Relaxed point defects in GaIn4As5 (I-4)

Each is one defect in a periodic cell, named by the atoms that it adds and removes. Nearby atoms may have rearranged, and its site needn't be the most stable one. Unless it was free, the lattice is the bulk crystal's, which may come from another functional.

One As vacancy (As24Ga5In20, charge +2, atomic moments summing to 0.4 μB), relaxed in r2SCAN+rVV10:
49
Lattice="0 9.469 0 -9.469 0 0 -4.7345 4.7345 14.9937" pbc="T T T"
Ga -9.45 0.006 0.004
As -1.815 0.925 1.363
As -7.646 8.536 1.373
As -5.662 2.914 1.618
As -3.804 6.546 1.623
Ga -4.74 4.728 2.988
In -8.476 6.71 3.046
In -2.794 8.555 3.007
In -6.671 10.375 3.009
In -1.033 2.667 3.131
As -2.933 3.887 4.411
As -6.551 5.584 4.397
As -4.732 9.471 4.495
As -8.542 1.804 4.609
As -10.379 7.64 4.582
In -3.763 1.914 6
In -7.531 3.775 6.042
In -1.923 5.696 6.043
In -5.696 7.544 5.984
Ga -9.465 9.451 6.003
As -7.654 8.571 7.396
As -11.271 10.35 7.403
As -9.465 4.729 7.513
As -5.603 2.915 7.588
As -3.863 6.539 7.587
Ga -4.733 4.728 8.996
In -8.505 6.661 8.999
In -12.277 8.508 8.991
In -6.665 10.416 8.988
In -10.42 12.267 9.002
As -12.386 3.867 10.399
As -6.539 5.613 10.403
As -4.732 9.474 10.483
As -10.351 7.662 10.588
As -8.572 11.277 10.594
In -13.235 11.405 11.947
In -11.387 5.705 11.998
In -5.681 7.536 11.952
Ga -9.467 9.47 11.987
In -7.536 13.242 11.993
As -7.638 8.562 13.395
As -11.28 10.396 13.396
As -9.459 4.744 13.487
As -13.339 6.56 13.597
As -5.575 12.402 13.584
In -12.2 8.495 14.927
In -6.743 10.489 14.902
In -8.553 6.683 14.97
In -10.371 12.277 14.973

One interstitial As atom (As26Ga5In20, charge -2, atomic moments summing to 0.5 μB), loosely relaxed in r2SCAN+rVV10:
51
Lattice="0 9.469 0 -9.469 0 0 -4.7345 4.7345 14.9937" pbc="T T T"
In -5.75 7.599 0.007
Ga -9.474 9.47 0.024
In -7.549 3.783 0.061
As -1.845 0.915 1.334
As -7.686 8.626 1.447
As -9.473 4.799 1.479
As -3.88 6.513 1.467
As -5.604 2.914 1.578
In -2.838 8.464 2.847
In -0.984 2.842 2.893
Ga -4.767 4.756 2.957
In -6.706 1.019 3.054
In -8.544 6.709 3.055
As -2.844 4.004 4.313
As -6.416 5.855 4.352
As -4.648 9.554 4.371
As -8.613 2.033 4.544
As -10.416 7.851 4.515
In -3.67 2.052 5.844
In -7.495 4.059 5.945
In -11.276 5.809 5.981
Ga -9.236 9.673 6.102
In -5.608 7.886 6.178
As -8.177 7.54 6.65
As -6.775 10.281 7.115
As -5.559 3 7.399
As -11.27 10.348 7.354
As -9.441 4.788 7.627
As -3.82 6.537 7.579
In -10.425 12.239 8.941
Ga -4.751 4.703 8.991
In -12.293 8.522 8.98
In -8.428 6.861 9.168
In -7.104 9.557 9.508
As -12.395 3.823 10.377
As -6.506 5.581 10.459
As -4.7 9.442 10.575
As -10.442 7.702 10.661
As -8.694 11.277 10.689
In -11.427 5.671 11.974
In -5.604 7.487 12.045
In -3.791 11.416 11.996
In -7.537 13.215 12.014
Ga -9.581 9.507 12.096
As -7.658 8.576 13.346
As -9.487 4.74 13.465
As -11.363 10.387 13.485
As -5.618 12.402 13.598
As -13.267 6.516 13.651
In -8.535 6.685 14.932
In -6.663 10.405 14.943

One interstitial Ga atom (As25Ga6In20, charge +3), relaxed in r2SCAN+rVV10:
51
Lattice="0 9.469 0 -9.469 0 0 -4.7345 4.7345 14.9937" pbc="T T T"
As -7.679 8.545 1.348
As -1.791 0.906 1.396
As -5.607 2.951 1.549
As -9.443 4.775 1.464
As -3.875 6.551 1.587
In -6.667 0.948 2.814
In -0.974 2.877 2.892
In -2.741 8.487 2.92
Ga -4.722 4.72 2.967
In -8.535 6.696 2.971
As -6.559 5.606 4.327
As -2.898 3.868 4.376
As -4.792 9.464 4.513
As -8.533 1.784 4.62
As -10.388 7.643 4.582
In -3.636 1.974 5.992
In -7.596 3.937 6.018
In -1.952 5.697 5.993
In -5.668 7.386 5.979
Ga -9.575 9.439 5.991
Ga -6.565 10.461 6.032
As -7.659 8.601 7.364
As -9.509 4.786 7.522
As -11.278 10.345 7.47
As -5.661 2.886 7.569
As -3.84 6.517 7.608
In -12.282 8.483 9.027
In -10.409 12.286 9.015
Ga -4.685 4.764 9.07
In -8.513 6.603 9.112
In -6.677 10.422 9.187
As -12.375 3.822 10.418
As -6.519 5.604 10.435
As -4.701 9.443 10.533
As -10.357 7.668 10.602
As -8.623 11.294 10.64
In -11.394 5.683 12.009
In -5.689 7.538 12.029
Ga -9.48 9.463 12.024
In -13.247 11.396 12.016
In -7.538 13.243 12.035
As -7.659 8.59 13.401
As -11.28 10.356 13.397
As -9.464 4.74 13.501
As -13.305 6.539 13.586
As -5.626 12.384 13.589
Ga -4.736 4.73 14.957
In -8.505 6.673 14.966
In -12.272 8.515 14.962
In -6.683 10.432 14.991
In -10.424 12.271 14.952

As in place of one Ga atom (As51Ga9In40, charge +2), relaxed in r2SCAN+rVV10:
100
Lattice="-9.469 9.469 5.9975 4.7345 14.2034 2.9987 -9.469 0 -11.995" pbc="T T T"
In -10.369 2.859 -8.97
In -8.498 6.692 -8.988
As -4.735 14.202 -8.995
In -6.682 10.386 -8.93
As -6.54 5.62 -7.595
As -6.552 15.104 -7.581
As -4.72 9.446 -7.495
As -14.18 9.473 -7.496
As -10.357 7.652 -7.401
As -8.602 11.266 -7.396
In -15.122 7.514 -6.062
In -7.536 3.8 -5.979
In -11.403 5.687 -5.999
In -5.689 7.522 -5.99
Ga -9.473 9.45 -5.983
In -13.229 11.406 -5.998
In -3.82 11.356 -5.967
In -7.536 13.184 -5.964
In -11.399 15.15 -5.997
As -7.651 8.572 -4.594
As -11.274 10.357 -4.589
As -7.654 18.029 -4.597
As -11.265 19.791 -4.596
As -9.475 4.739 -4.496
As -9.451 14.215 -4.513
As -5.621 2.92 -4.405
As -3.837 6.543 -4.4
As -15.067 12.396 -4.396
As -5.62 12.386 -4.378
As -13.307 16.005 -4.406
As -3.842 16.017 -4.378
Ga -4.749 4.741 -3.007
In -8.513 6.666 -3.003
In -12.265 8.513 -3.003
In -2.807 8.524 -3.003
In -6.673 10.406 -2.984
In -16.13 10.485 -2.962
In -10.41 12.277 -3.013
In -0.955 12.28 -2.984
Ga -14.189 14.212 -2.985
Ga -4.734 14.203 -2.979
In -8.505 16.13 -2.99
In -12.259 17.956 -2.988
As -2.927 3.871 -1.597
As -6.548 5.618 -1.594
As -12.375 13.311 -1.601
As -2.924 13.312 -1.581
As -6.538 15.091 -1.582
As -12.374 22.772 -1.583
As -14.209 9.449 -1.516
As -4.728 9.471 -1.501
As -10.359 7.651 -1.409
As -0.887 7.676 -1.41
As -8.581 11.278 -1.406
As -10.35 17.111 -1.394
As -8.592 20.747 -1.405
In -1.938 5.719 -0.003
In -5.679 7.534 -0.021
Ga -9.476 9.468 -0.018
Ga -0.003 9.483 0
In -13.271 11.407 -0.032
In -3.79 11.399 0.004
In -7.537 13.243 0
In 1.886 13.296 -0.026
In -11.399 15.144 0.015
In -1.95 15.172 0.002
In -5.688 17.014 0.001
Ga -9.471 18.933 0
As -7.659 8.574 1.382
As 1.822 8.598 1.394
As -11.293 10.355 1.374
As -1.813 10.359 1.401
As -7.66 18.046 1.405
As -11.266 19.844 1.403
As -0.001 4.769 1.495
As -9.455 14.19 1.513
As -0.019 14.197 1.498
As -3.849 6.548 1.595
As -5.637 12.39 1.607
As -3.852 16.018 1.606
In 0.922 16.157 2.931
Ga -4.714 4.727 2.986
In -2.787 8.51 2.994
In -6.623 10.373 2.976
In -10.494 12.275 2.96
In -0.971 12.265 2.996
Ga -4.737 14.203 3
In -8.523 16.141 2.997
In -2.795 17.984 3.008
In -6.657 19.888 2.995
As -2.926 13.314 4.4
As -6.557 15.078 4.398
As -4.737 18.929 4.51
As -8.578 11.289 4.587
As -0.871 17.112 4.596
As -8.558 20.746 4.595
In -5.689 16.992 6.001
In -3.713 20.856 5.965
In -7.516 13.285 6.065
As -5.628 21.843 7.579

As in place of one In atom (As51Ga10In39, charge +2), relaxed in r2SCAN+rVV10:
100
Lattice="-9.469 9.469 5.9975 4.7345 14.2034 2.9987 -9.469 0 -11.995" pbc="T T T"
In -10.395 2.747 -9.001
In -8.448 6.704 -9.005
In -6.641 10.474 -8.985
Ga -4.711 14.219 -8.93
As -6.548 5.624 -7.572
As -6.556 15.081 -7.59
As -14.189 9.425 -7.498
As -4.726 9.463 -7.51
As -10.348 7.622 -7.428
As -8.578 11.277 -7.406
In -13.244 11.378 -6.055
In -7.533 3.778 -5.967
In -11.386 5.678 -5.982
In -15.141 7.5 -5.991
In -5.693 7.556 -5.993
Ga -9.477 9.46 -6.023
In -3.781 11.377 -5.988
In -7.539 13.233 -5.983
In -11.384 15.157 -5.991
As -7.674 8.578 -4.598
As -11.298 10.349 -4.604
As -7.611 18.059 -4.626
As -11.263 19.814 -4.606
As -9.459 4.729 -4.478
As -15.183 12.412 -4.476
As -9.463 14.199 -4.494
As -5.636 2.909 -4.374
As -3.844 6.535 -4.414
As -5.618 12.384 -4.402
As -13.298 16.016 -4.403
As -3.838 16.011 -4.379
Ga -4.752 4.743 -3.001
In -8.512 6.673 -2.991
In -12.268 8.504 -2.996
In -2.818 8.518 -3.009
In -16.181 10.391 -2.98
In -6.673 10.416 -3
In -10.424 12.262 -3.013
In -0.957 12.299 -3.025
Ga -4.74 14.191 -2.991
Ga -14.242 14.25 -3.013
In -8.488 16.141 -3.026
In -12.252 17.99 -2.989
As -2.939 3.832 -1.601
As -6.546 5.628 -1.578
As -12.435 13.273 -1.642
As -2.919 13.318 -1.597
As -6.541 15.091 -1.595
As -12.372 22.752 -1.585
As -14.184 9.508 -1.52
As -4.739 9.461 -1.503
As -10.359 7.656 -1.393
As -0.896 7.678 -1.407
As -8.586 11.268 -1.408
As -10.338 17.115 -1.42
As -8.566 20.72 -1.388
In -1.925 5.687 -0.067
In -11.437 15.153 -0.051
In -5.667 7.537 0.011
Ga -9.461 9.465 0.007
Ga -0.005 9.497 -0.01
In -13.245 11.409 0.028
In -3.77 11.396 -0.024
In -7.542 13.243 -0.022
In 1.928 13.259 0.004
In -1.967 15.149 0.038
In -5.689 16.997 0.004
Ga -9.465 18.91 0.018
As 0.103 4.693 1.423
As -7.656 8.566 1.429
As 1.816 8.629 1.403
As -11.248 10.366 1.429
As -1.813 10.358 1.401
As -9.486 14.203 1.449
As -7.648 18.015 1.434
As -11.267 19.824 1.408
As -0.002 14.204 1.497
As -3.794 6.515 1.589
As -5.63 12.374 1.573
As -3.895 15.995 1.655
Ga -4.716 4.724 2.991
In -2.782 8.503 2.988
In -6.608 10.411 2.993
In -10.44 12.332 2.98
In -0.942 12.267 2.985
Ga -4.731 14.122 3.022
In -8.585 16.11 2.987
In 0.943 16.129 2.996
In -2.806 17.981 3.007
In -6.674 19.892 3.004
As -2.902 13.303 4.413
As -6.598 15.001 4.488
As -4.755 18.903 4.496
As -8.525 11.361 4.641
As -0.889 17.124 4.592
As -8.582 20.768 4.581
As -7.545 13.24 6.008
In -3.784 20.842 6
In -5.693 17.016 6.058
As -5.591 21.92 7.58

One As vacancy (As49Ga10In40, charge +3), relaxed in r2SCAN+rVV10:
99
Lattice="-9.469 9.469 5.9975 4.7345 14.2034 2.9987 -9.469 0 -11.995" pbc="T T T"
In -6.648 10.46 -8.983
In -8.323 7.039 -8.702
As -6.524 5.577 -7.571
As -6.556 15.089 -7.631
As -4.732 9.464 -7.503
As -10.421 7.688 -7.353
As -8.578 11.28 -7.406
In -15.149 7.531 -6.007
In -5.679 7.56 -5.98
Ga -9.464 9.507 -5.957
In -13.231 11.397 -6.009
In -3.795 11.383 -5.983
In -7.542 13.225 -5.979
In -11.398 15.144 -5.992
In -7.55 3.786 -5.924
In -11.384 5.692 -5.915
In -5.877 16.646 -5.691
As -7.653 8.586 -4.588
As -11.286 10.37 -4.576
As -7.677 18.107 -4.57
As -11.274 19.834 -4.6
As -9.456 4.746 -4.452
As -9.459 14.214 -4.504
As -5.607 2.908 -4.403
As -3.839 6.539 -4.408
As -15.097 12.383 -4.357
As -5.62 12.391 -4.395
As -13.288 16.028 -4.4
As -3.777 15.986 -4.353
Ga -4.767 4.744 -3.025
In -8.504 6.697 -2.976
In -12.272 8.519 -2.984
In -2.816 8.538 -3.022
In -16.131 10.361 -3.003
In -6.664 10.428 -2.988
In -10.412 12.289 -3.003
In -0.955 12.276 -2.996
Ga -14.17 14.233 -3.016
Ga -4.736 14.171 -2.957
In -8.529 16.13 -2.982
In -12.261 18.003 -2.993
Ga -14.178 23.643 -2.977
As -2.941 3.78 -1.64
As -6.536 5.635 -1.588
As -12.391 13.311 -1.607
As -2.908 13.313 -1.581
As -6.541 15.102 -1.597
As -12.386 22.743 -1.592
As -14.197 9.468 -1.491
As -4.721 9.475 -1.501
As -10.361 7.663 -1.399
As -0.84 7.684 -1.428
As -8.579 11.278 -1.41
As -10.359 17.142 -1.404
As -8.587 20.76 -1.393
In -2.291 5.883 -0.299
In -5.702 7.565 -0.012
Ga -9.469 9.476 -0.012
Ga -0.03 9.518 0.015
In -13.24 11.405 -0.016
In -3.788 11.412 -0.007
In -7.525 13.243 -0.022
In 1.927 13.253 0.002
In -11.414 15.166 -0.027
In -1.926 15.159 0.012
In -5.694 17.003 0.006
Ga -9.468 18.946 0.002
As -7.664 8.584 1.404
As 1.824 8.599 1.356
As -11.283 10.346 1.392
As -1.817 10.395 1.412
As -9.469 14.203 1.447
As -7.651 18.067 1.396
As -11.269 19.834 1.404
As 0.008 14.203 1.498
As -3.844 6.56 1.643
As -5.625 12.403 1.587
As -3.835 16.028 1.587
In -10.42 12.286 2.918
In -8.523 16.13 2.915
In -2.809 8.583 2.999
In -6.652 10.424 2.97
In -0.951 12.296 3.013
Ga -4.7 14.207 2.963
In 0.896 16.139 3.007
In -2.818 18.005 2.992
In -6.668 19.904 3.002
As -6.52 15.167 4.35
As -2.928 13.315 4.407
As -4.75 9.476 4.503
As -4.737 18.955 4.493
As -8.624 11.265 4.571
As -0.924 17.123 4.591
As -8.577 20.751 4.594
In -7.179 13.075 5.7
In -5.63 17.023 5.998
Ga -0.038 18.915 5.98
In -3.773 20.873 5.991
As -5.616 21.875 7.579

Ga in place of one As atom (As49Ga11In40, charge -2), relaxed in r2SCAN+rVV10:
100
Lattice="-9.469 9.469 5.9975 4.7345 14.2034 2.9987 -9.469 0 -11.995" pbc="T T T"
As -9.473 4.734 -10.469
In -8.472 6.772 -9.071
In -6.71 10.335 -9.069
In -10.444 2.802 -9.025
As -6.576 5.594 -7.604
As -6.553 15.07 -7.595
As -4.745 9.494 -7.493
As -10.367 7.631 -7.391
As -8.565 11.271 -7.392
In -5.711 7.53 -6.052
In -7.53 3.775 -5.993
In -11.423 5.705 -5.984
In -15.175 7.537 -6.006
Ga -9.495 9.469 -6.015
In -13.265 11.409 -6.007
In -3.774 11.395 -6.003
In -7.55 13.231 -5.993
In -11.399 15.15 -5.987
As -7.671 8.572 -4.611
As -11.295 10.362 -4.594
As -7.666 18.052 -4.591
As -11.299 19.823 -4.596
As -9.476 4.728 -4.502
As -9.456 14.209 -4.488
As -5.627 2.901 -4.391
As -3.877 6.535 -4.441
As -15.105 12.415 -4.418
As -5.622 12.391 -4.402
As -13.305 16.002 -4.423
As -3.865 16.015 -4.407
Ga -4.731 4.732 -3.011
In -8.521 6.67 -3.01
In -12.281 8.517 -2.998
In -2.825 8.487 -3.023
In -16.152 10.45 -3.018
In -6.68 10.415 -3.011
In -10.432 12.276 -3.008
In -0.942 12.303 -3.012
Ga -14.205 14.219 -2.995
Ga -4.744 14.208 -2.995
In -8.531 16.152 -2.995
In -12.308 17.975 -2.994
As -2.926 3.844 -1.593
As -6.533 5.632 -1.615
As -12.394 13.308 -1.594
As -2.933 13.309 -1.601
As -6.556 15.103 -1.59
As -12.405 22.792 -1.599
As -14.216 9.497 -1.526
As -4.745 9.463 -1.521
As -10.37 7.647 -1.405
As -0.929 7.673 -1.427
As -8.589 11.274 -1.41
As -10.374 17.141 -1.4
As -8.606 20.742 -1.389
In -1.909 5.693 0.003
In -5.689 7.541 -0.002
Ga 0.013 9.448 0.037
Ga -9.477 9.463 -0.001
In -13.248 11.4 0
In -3.811 11.399 -0.01
In 1.941 13.215 0.012
In -7.567 13.258 0.001
In -1.932 15.137 0.015
In -11.409 15.162 -0.003
In -5.695 17.014 0.012
Ga -9.485 18.938 0.024
As -7.664 8.568 1.406
Ga 1.781 8.604 1.355
As -11.284 10.346 1.411
As -1.851 10.369 1.378
As -7.663 18.049 1.419
As -11.286 19.839 1.426
As -9.482 14.219 1.505
As 0.002 14.181 1.506
As -3.842 6.545 1.594
As -5.652 12.386 1.571
As -3.842 16.005 1.596
In -2.785 8.523 3.005
In -6.678 10.422 3
In -0.95 12.235 3.003
In -10.43 12.274 2.991
Ga -4.749 14.184 2.985
In -8.516 16.138 3.032
In 0.951 16.126 2.989
In -2.801 18.004 2.987
In -6.672 19.891 3.041
As -2.919 13.309 4.391
As -6.506 15.105 4.389
As -4.74 9.464 4.493
As -4.714 18.911 4.484
As -8.571 11.311 4.593
As -0.893 17.121 4.585
As -8.615 20.755 4.584
Ga -9.47 9.491 5.97
In -7.553 13.305 5.989
Ga -0.014 18.943 5.995
In -3.822 20.859 5.992
In -5.776 17.043 6.061
As -5.618 21.868 7.625
